Relaxed structures: I4/m Hf5Te4(100) on Pca21 ZrO2(110)

2 cells of Hf5Te4(100) on 2 of ZrO2(110), with [001] along [1-10]; the film is strained by −3.1% and −4.6% in the plane and +4.2% along its normal. The learned potential PET-MAD placed the film on the substrate, for up to three pairs of terminations. DFT then relaxed up to 6 Å on each side of the interface, with the rest of the substrate held and the rest of the film rigid, and the same atoms of each slab alone.

The interface (30 Hf, 80 O, 24 Te and 40 Zr atoms), relaxed in r2SCAN+rVV10:
174
Lattice="0 7.3101 0 -10.1708 0 0 0 0 50.4" pbc="T T F"
O -7.349 5.507 7.153
O -2.263 5.507 7.153
Zr -7.817 3.627 7.92
Zr -2.732 3.627 7.92
O -6.318 1.583 8.023
O -1.233 1.583 8.023
O -8.8 1.667 8.041
O -3.714 1.667 8.041
Zr -7.548 7.285 8.085
Zr -2.463 7.285 8.085
O -9.598 4.38 8.184
O -4.513 4.38 8.184
O -8.927 6.842 9.541
O -3.842 6.842 9.541
O -7.006 4.057 9.623
O -1.921 4.057 9.623
Zr -10.154 1.344 9.658
Zr -5.069 1.344 9.658
O -6.351 6.774 9.716
O -1.265 6.774 9.716
Zr -10.163 5.056 9.979
Zr -5.078 5.056 9.979
O -9.506 3.089 10.502
O -4.421 3.089 10.502
O -6.958 1.618 10.867
O -1.873 1.618 10.867
Zr -7.651 6.98 11.456
Zr -2.566 6.98 11.456
Zr -7.636 3.383 11.585
Zr -2.551 3.383 11.585
O -8.896 5.254 11.693
O -3.811 5.254 11.693
O -9.47 0.701 11.762
O -4.384 0.701 11.762
O -6.359 5.104 11.808
O -1.274 5.104 11.808
O -8.899 3.077 13.224
O -3.814 3.077 13.224
O -6.919 0.184 13.257
O -1.833 0.184 13.257
O -6.357 2.944 13.352
O -1.271 2.944 13.352
Zr -10.163 4.796 13.479
Zr -5.077 4.796 13.479
Zr -10.163 1.261 13.603
Zr -5.077 1.261 13.603
O -9.462 6.601 14.116
O -4.376 6.601 14.116
O -6.919 5.098 14.568
O -1.833 5.098 14.568
Zr -7.62 3.129 15.08
Zr -2.534 3.129 15.08
Zr -7.62 6.904 15.205
Zr -2.534 6.904 15.205
O -8.899 1.446 15.331
O -3.814 1.446 15.331
O -9.462 4.205 15.426
O -4.376 4.205 15.426
O -6.357 1.312 15.459
O -1.271 1.312 15.459
O -6.919 3.693 16.909
O -1.833 3.693 16.909
O -8.899 6.585 16.876
O -3.814 6.585 16.876
O -6.357 6.452 17.004
O -1.271 6.452 17.004
Zr -10.163 0.994 17.131
Zr -5.077 0.994 17.131
Zr -10.163 4.769 17.256
Zr -5.077 4.769 17.256
O -9.462 2.799 17.768
O -4.376 2.799 17.768
O -6.919 1.297 18.22
O -1.833 1.297 18.22
Zr -7.62 6.637 18.732
Zr -2.534 6.637 18.732
Zr -7.62 3.102 18.857
Zr -2.534 3.102 18.857
O -8.899 4.954 18.983
O -3.814 4.954 18.983
O -9.462 0.403 19.078
O -4.376 0.403 19.078
O -6.357 4.821 19.111
O -1.271 4.821 19.111
O -8.902 2.758 20.472
O -3.802 2.789 20.536
O -6.341 2.662 20.636
O -6.912 7.207 20.572
O -1.834 7.158 20.571
O -1.285 2.682 20.701
Zr -10.139 4.487 20.742
Zr -5.076 4.491 20.769
Zr -5.098 0.945 20.902
Zr -0.026 0.931 20.884
O -9.443 6.293 21.386
O -4.318 6.287 21.353
O -6.797 4.865 21.941
O -1.637 4.832 22.194
Zr -7.619 2.836 22.37
Zr -2.563 2.807 22.438
O -8.934 1.161 22.627
O -9.405 3.858 22.605
Zr -7.666 6.616 22.6
Zr -2.636 6.6 22.629
O -3.858 1.158 22.686
O -1.309 0.963 22.768
O -6.4 1.051 22.8
O -4.405 3.824 22.777
O -4.047 6.207 24.003
O -7.197 3.555 24.128
O -9.064 6.306 24.135
O -1.79 3.201 24.234
Zr -0.253 4.562 24.169
Zr -0.012 0.688 24.323
Zr -5.166 0.594 24.435
Zr -5.483 4.498 24.363
O -6.503 6.333 24.385
O -1.34 6.291 24.539
O -9.755 2.477 25.258
O -5.346 2.457 25.455
Te -2.798 0.873 26.138
Te -3.296 4.535 26.316
Hf -0.931 2.91 26.688
Hf -1.081 6.123 26.879
Hf -4.767 2.387 27.436
Hf -4.512 6.532 27.817
Te -9.678 0.81 28.346
Te -9.609 4.503 28.554
Hf -2.512 0.877 29.086
Hf -2.551 4.498 29.106
Te -5.61 4.47 29.506
Te -5.672 0.891 29.704
Hf -0.55 2.646 30.477
Hf -0.527 6.368 30.509
Hf -3.976 6.322 31.137
Hf -3.962 2.721 31.156
Te -8.139 2.681 31.56
Te -8.132 6.331 31.557
Te -2.007 0.862 32.152
Te -2.007 4.517 32.152
Hf -6.195 0.856 32.534
Hf -6.195 4.511 32.534
Hf -9.581 0.845 33.215
Hf -9.581 4.5 33.215
Te -4.575 2.683 34.073
Te -4.575 6.338 34.073
Hf -7.611 2.679 34.626
Hf -7.611 6.334 34.626
Te -0.47 2.674 35.18
Te -0.47 6.329 35.18
Hf -5.638 0.856 36.035
Hf -5.638 4.511 36.035
Hf -9.027 0.848 36.715
Hf -9.027 4.503 36.715
Te -3.042 0.844 37.097
Te -3.042 4.499 37.097
Te -7.084 2.68 37.683
Te -7.084 6.335 37.683
Hf -1.059 2.673 38.085
Hf -1.059 6.328 38.085
Hf -4.511 2.673 38.768
Hf -4.511 6.328 38.768
Te -9.552 0.846 39.636
Te -9.552 4.501 39.636
Hf -2.478 0.846 40.118
Hf -2.478 4.501 40.118
Te -5.552 0.847 40.779
Te -5.552 4.502 40.779
Hf -0.629 2.675 41.45
Hf -0.629 6.33 41.45
Hf -3.72 2.674 42.04
Hf -3.72 6.329 42.04
Te -1.889 0.846 43.298
Te -1.889 4.501 43.298

The strained slab of I4/m Hf5Te4(100) alone (30 Hf and 24 Te atoms), relaxed in r2SCAN+rVV10:
54
Lattice="0 7.3101 0 -10.1708 0 0 0 0 30.72" pbc="T T F"
Te -3.206 0.807 6.717
Te -3.206 4.462 6.717
Hf -1.342 2.635 7.917
Hf -1.342 6.29 7.917
Hf -4.512 2.634 8.545
Hf -4.512 6.289 8.545
Te -9.715 0.807 9.22
Te -9.715 4.462 9.22
Hf -2.626 0.807 9.843
Hf -2.626 4.462 9.843
Te -5.704 0.806 10.377
Te -5.704 4.462 10.377
Hf -0.575 2.635 11.221
Hf -0.575 6.29 11.221
Hf -4.007 2.635 11.875
Hf -4.007 6.29 11.875
Te -8.175 2.627 12.301
Te -8.175 6.282 12.301
Te -2.044 0.81 12.887
Te -2.044 4.465 12.887
Hf -6.231 0.804 13.268
Hf -6.231 4.459 13.268
Hf -9.618 0.794 13.949
Hf -9.618 4.449 13.949
Te -4.612 2.632 14.807
Te -4.612 6.287 14.807
Hf -7.648 2.627 15.36
Hf -7.648 6.282 15.36
Te -0.507 2.623 15.914
Te -0.507 6.278 15.914
Hf -5.675 0.804 16.77
Hf -5.675 4.459 16.77
Hf -9.064 0.796 17.45
Hf -9.064 4.451 17.45
Te -3.079 0.792 17.831
Te -3.079 4.447 17.831
Te -7.121 2.628 18.418
Te -7.121 6.283 18.418
Hf -1.096 2.622 18.82
Hf -1.096 6.277 18.82
Hf -4.548 2.621 19.503
Hf -4.548 6.276 19.503
Te -9.589 0.794 20.371
Te -9.589 4.45 20.371
Hf -2.514 0.794 20.853
Hf -2.514 4.449 20.853
Te -5.589 0.795 21.513
Te -5.589 4.45 21.513
Hf -0.666 2.623 22.184
Hf -0.666 6.278 22.184
Hf -3.757 2.623 22.774
Hf -3.757 6.278 22.774
Te -1.925 0.794 24.033
Te -1.925 4.449 24.033

The interface (30 Hf, 80 O, 24 Te and 40 Zr atoms), relaxed in r2SCAN+rVV10:
174
Lattice="0 7.3101 0 -10.1708 0 0 0 0 50.4" pbc="T T F"
O -6.729 0.464 7.217
O -1.644 0.464 7.217
O -8.956 3.359 7.184
O -3.87 3.359 7.184
O -6.319 3.262 7.391
O -1.233 3.262 7.391
Zr -10.133 4.946 7.633
Zr -5.048 4.946 7.633
Zr -5.152 1.582 7.665
Zr -0.067 1.582 7.665
O -9.315 6.869 7.726
O -4.23 6.869 7.726
O -6.858 5.369 8.546
O -1.773 5.369 8.546
Zr -7.617 3.383 8.969
Zr -2.532 3.383 8.969
Zr -7.601 7.21 8.982
Zr -2.515 7.21 8.982
O -8.891 1.692 9.294
O -3.805 1.692 9.294
O -6.326 1.618 9.414
O -1.24 1.618 9.414
O -9.399 4.556 9.406
O -4.314 4.556 9.406
O -6.909 3.972 10.835
O -1.823 3.972 10.835
O -8.907 6.861 10.787
O -3.821 6.861 10.787
O -6.36 6.755 10.95
O -1.275 6.755 10.95
Zr -10.14 1.262 11.101
Zr -5.055 1.262 11.101
Zr -5.103 5.088 11.245
Zr -0.018 5.088 11.245
O -9.458 3.098 11.701
O -4.373 3.098 11.701
O -6.919 1.59 12.152
O -1.833 1.59 12.152
Zr -7.62 6.93 12.665
Zr -2.534 6.93 12.665
Zr -7.62 3.395 12.79
Zr -2.534 3.395 12.79
O -8.899 5.247 12.916
O -3.814 5.247 12.916
O -9.462 0.697 13.011
O -4.376 0.697 13.011
O -6.357 5.114 13.044
O -1.271 5.114 13.044
O -6.919 0.184 14.494
O -1.833 0.184 14.494
O -8.899 3.077 14.461
O -3.814 3.077 14.461
O -6.357 2.944 14.589
O -1.271 2.944 14.589
Zr -10.163 4.796 14.715
Zr -5.077 4.796 14.715
Zr -10.163 1.261 14.84
Zr -5.077 1.261 14.84
O -9.462 6.601 15.352
O -4.376 6.601 15.352
O -6.919 5.098 15.805
O -1.833 5.098 15.805
Zr -7.62 3.129 16.317
Zr -2.534 3.129 16.317
Zr -7.62 6.904 16.442
Zr -2.534 6.904 16.442
O -8.899 1.446 16.568
O -3.814 1.446 16.568
O -6.357 1.312 16.696
O -1.271 1.312 16.696
O -9.462 4.205 16.663
O -4.376 4.205 16.663
O -6.919 3.693 18.146
O -1.833 3.693 18.146
O -8.899 6.585 18.113
O -3.814 6.585 18.113
O -6.357 6.452 18.241
O -1.271 6.452 18.241
Zr -10.163 0.994 18.367
Zr -5.077 0.994 18.367
Zr -10.163 4.769 18.492
Zr -5.077 4.769 18.492
O -9.462 2.799 19.005
O -4.376 2.799 19.005
O -1.818 1.264 19.448
O -6.836 1.327 19.578
Zr -2.55 6.602 19.933
Zr -2.54 3.069 20.038
Zr -7.606 6.663 20.027
Zr -7.654 3.132 20.166
O -3.807 4.929 20.175
O -8.92 5.013 20.18
O -4.329 0.406 20.282
O -1.295 4.803 20.272
O -9.335 0.538 20.366
O -6.382 4.77 20.405
O -3.8 2.713 21.692
O -1.647 6.959 21.725
O -1.258 2.703 21.783
Zr -0.184 4.679 21.946
O -6.868 7.146 21.947
O -8.925 3.146 22.023
Zr -5.067 0.916 22.067
O -6.374 2.573 22.115
Zr -5.01 4.436 22.142
Zr -10.119 1.064 22.236
O -4.212 6.276 22.5
O -9.464 6.337 22.654
O -6.616 4.844 23.296
O -1.681 4.755 23.327
Zr -2.625 2.781 23.51
Zr -2.536 6.693 23.606
O -1.372 1.022 23.74
O -3.897 1.077 23.734
O -8.759 1.251 23.768
Zr -7.674 3.052 23.786
Zr -7.761 6.468 23.804
O -4.167 3.914 23.921
O -8.599 4.645 24.647
O -7.044 0.244 25.286
Te -0.467 6.448 25.947
Te -0.825 2.692 26.036
Hf -8.504 1.09 26.398
Hf -8.761 4.329 26.694
Hf -1.998 0.726 27.722
Hf -1.937 4.678 27.74
Te -7.184 6.28 28.224
Te -7.136 2.664 28.372
Hf -0.039 2.67 28.948
Hf -10.149 6.362 28.959
Te -3.095 2.7 29.501
Te -3.123 6.345 29.644
Hf -8.181 0.82 30.343
Hf -8.186 4.53 30.364
Hf -1.406 0.887 31.054
Hf -1.413 4.488 31.062
Te -5.602 0.848 31.444
Te -5.606 4.501 31.443
Te -9.63 2.685 32.049
Te -9.63 6.34 32.049
Hf -3.647 2.679 32.43
Hf -3.647 6.334 32.43
Hf -7.033 2.669 33.111
Hf -7.033 6.324 33.111
Te -2.028 0.852 33.969
Te -2.028 4.506 33.969
Hf -5.063 0.847 34.522
Hf -5.063 4.502 34.522
Te -8.093 0.842 35.076
Te -8.093 4.497 35.076
Hf -3.09 2.679 35.931
Hf -3.09 6.334 35.931
Hf -6.479 2.671 36.612
Hf -6.479 6.326 36.612
Te -0.494 2.667 36.993
Te -0.494 6.322 36.993
Te -4.537 0.848 37.579
Te -4.537 4.503 37.579
Hf -8.682 0.842 37.981
Hf -8.682 4.497 37.981
Hf -1.963 0.841 38.664
Hf -1.963 4.496 38.664
Te -7.004 2.669 39.532
Te -7.004 6.324 39.532
Hf -10.101 2.669 40.014
Hf -10.101 6.324 40.014
Te -3.004 2.67 40.675
Te -3.004 6.325 40.675
Hf -8.252 0.843 41.346
Hf -8.252 4.498 41.346
Hf -1.172 0.843 41.936
Hf -1.172 4.498 41.936
Te -9.511 2.669 43.194
Te -9.511 6.324 43.194
